Relaxed surfaces of In2Ti2O7 (Fd-3m)

Miller indices refer to the conventional cell with roughly a = 9.9 Å. A slab's termination, or an adsorbate's site, needn't be the most stable one. Unless it was free, the lattice is the bulk crystal's, which may come from another functional.

A (211) slab (24 In, 84 O and 24 Ti atoms), relaxed in r2SCAN with the first 52 atoms held:
132
Lattice="7.0312 0 0 0 17.2229 0 0 0 27.7238" pbc="T T F"
O 0.294 0.478 11.916
O 3.222 0.478 11.916
O 0.294 13.395 11.916
O 3.222 13.395 11.916
In 0 2.87 12.085
In 3.516 2.87 12.085
Ti 0 11.482 12.085
Ti 3.516 11.482 12.085
O 3.809 5.263 12.255
O 6.738 5.263 12.255
O 3.809 9.569 12.255
O 6.738 9.569 12.255
O 1.758 11.004 12.761
O 1.758 15.31 12.761
Ti 1.758 0 13.1
In 5.273 0 13.1
O 5.273 2.153 13.1
In 1.758 8.611 13.1
Ti 5.273 8.611 13.1
O 5.273 15.07 13.1
O 1.758 1.913 13.439
O 1.758 6.219 13.439
O 3.809 7.654 13.946
O 6.738 7.654 13.946
O 3.809 11.96 13.946
O 6.738 11.96 13.946
Ti 0 5.741 14.115
Ti 3.516 5.741 14.115
In 0 14.352 14.115
In 3.516 14.352 14.115
O 0.294 3.828 14.285
O 3.222 3.828 14.285
O 0.294 16.745 14.285
O 3.222 16.745 14.285
O 5.273 5.263 14.791
O 5.273 9.569 14.791
Ti 1.758 2.87 15.13
In 5.273 2.87 15.13
O 1.758 9.329 15.13
In 1.758 11.482 15.13
Ti 5.273 11.482 15.13
O 1.758 13.635 15.13
O 5.273 0.478 15.469
O 5.273 13.395 15.469
O 0.294 1.913 15.975
O 3.222 1.913 15.975
O 0.294 6.219 15.975
O 3.222 6.219 15.975
Ti 0 0 16.145
Ti 3.516 0 16.145
In 0 8.611 16.145
In 3.516 8.611 16.145
O 5.017 5.611 7.398
O 1.655 5.49 7.457
O 3.079 12.033 7.634
O 3.485 15.998 7.843
O 6.742 3.45 7.987
Ti 6.854 5.823 7.973
Ti 3.356 5.357 8.068
O 6.964 7.53 8.144
In 3.312 14.019 8.294
O 3.387 3.55 8.464
O 4.645 1.188 8.734
O 2.058 9.407 8.869
Ti 2.031 11.309 8.942
In 1.459 2.764 8.967
Ti 5.282 2.827 8.966
O 1.826 0.707 9.246
O 5.175 13.47 9.165
O 5.216 9.416 9.272
Ti 3.515 16.974 9.343
In 5.286 11.455 9.371
O 1.704 13.222 9.476
O 3.422 6.223 9.72
O 6.815 5.552 9.82
In 0.161 8.815 9.78
O 0.3 11.06 9.967
O 6.729 2.048 10.104
In 3.562 8.506 10.131
Ti 0.015 0.053 10.164
O 3.277 11.204 10.232
O 0.696 15.627 10.155
O 3.275 15.301 10.285
O 5.349 16.586 10.42
O 4.917 3.675 10.647
O 1.774 3.608 11.043
Ti 1.717 14.333 11.007
In 5.131 14.433 11.023
Ti 5.324 5.646 11.081
O 1.666 7.861 11.122
In 1.768 5.738 11.235
O 5.214 7.457 11.372
O 5.301 11.818 11.573
O 3.623 11.303 16.3
O 3.905 15.353 16.3
O 6.901 10.815 16.373
O 6.713 15.302 16.386
O 1.726 3.953 16.737
O 1.763 16.745 16.704
O 5.252 3.636 17.027
In 5.253 5.77 17.043
Ti 5.191 14.39 17.185
In 1.607 14.486 17.249
O 5.303 7.912 17.298
Ti 1.692 5.74 17.43
O 1.428 7.823 17.786
O 3.293 9.572 17.933
O 6.909 13.189 17.905
O 3.356 13.392 17.883
O 6.756 0.405 18.052
In 3.492 3.085 18.148
In 7.024 3.072 18.134
Ti 3.423 11.597 18.134
O 3.766 0.295 18.198
O 0.117 5.205 18.369
O 3.306 5.241 18.353
O 5.245 15.345 18.724
In 1.75 0.174 18.846
O 1.744 2.228 18.996
O 1.758 11.194 18.964
O 5.008 11.282 19.014
Ti 1.789 9.119 19.1
Ti 6.916 11.795 19.097
Ti 5.372 0.362 19.228
In 4.968 9.037 19.212
O 1.483 15.408 19.197
O 5.262 2.238 19.296
O 6.948 9.575 19.531
In 6.717 14.877 20.118
O 3.112 8.648 20.215
O 6.873 12.868 20.517
O 6.159 16.818 20.678
